Relaxed surfaces of CaHf3N4 (P63/mmc)

Miller indices refer to the conventional cell with roughly a = 3.2 Å, c = 21.9 Å. A slab's termination, or an adsorbate's site, needn't be the most stable one. Unless it was free, the lattice is the bulk crystal's, which may come from another functional.

A (0001) slab (4 Ca, 12 Hf and 16 N atoms), relaxed in r2SCAN:
32
Lattice="3.2206 0 0 0 5.5783 0 0 0 36.8008" pbc="T T F"
Ca 0 0.131 7.658
N 1.61 4.717 9.087
N 0 1.791 9.237
Hf 0 3.67 10.154
Hf 1.61 0.94 10.346
N 1.61 2.817 11.549
N 0 5.537 11.593
Hf 0 1.865 12.97
Hf 1.61 4.644 12.953
N 1.61 2.791 14.348
N 0 0.001 14.353
Hf 1.61 0.932 15.599
Hf 0 3.72 15.597
N 0 1.861 16.8
N 1.61 4.649 16.795
Ca 1.61 2.79 18.401
Ca 0 5.577 18.4
N 1.61 0.928 20.001
N 0 3.718 20.005
Hf 0 1.857 21.202
Hf 1.61 4.647 21.204
N 1.61 2.788 22.448
N 0 5.577 22.453
Hf 1.61 0.925 23.83
Hf 0 3.724 23.847
N 1.61 2.83 25.208
N 0 5.55 25.252
Hf 0 1.85 26.455
Hf 1.61 4.697 26.647
N 1.61 0.998 27.563
N 0 3.65 27.714
Ca 1.61 2.658 29.143

A (0001) slab with Ca beyond the crystal's formula (3 Ca, 6 Hf and 8 N atoms), relaxed in r2SCAN:
17
Lattice="3.2206 0 0 -1.6103 2.7891 0 0 0 36.8008" pbc="T T F"
Ca 0 0 7.556
N 0 1.859 9.083
Hf 1.61 0.93 10.311
N 0 0 11.564
Hf 0 1.859 12.951
N 0 0 14.339
Hf 1.61 0.93 15.608
N 0 1.859 16.794
Ca 0 0 18.4
N 1.61 0.93 20.006
Hf 0 1.859 21.192
N 0 0 22.462
Hf 1.61 0.93 23.85
N 0 0 25.237
Hf 0 1.859 26.49
N 1.61 0.93 27.718
Ca 0 0 29.245
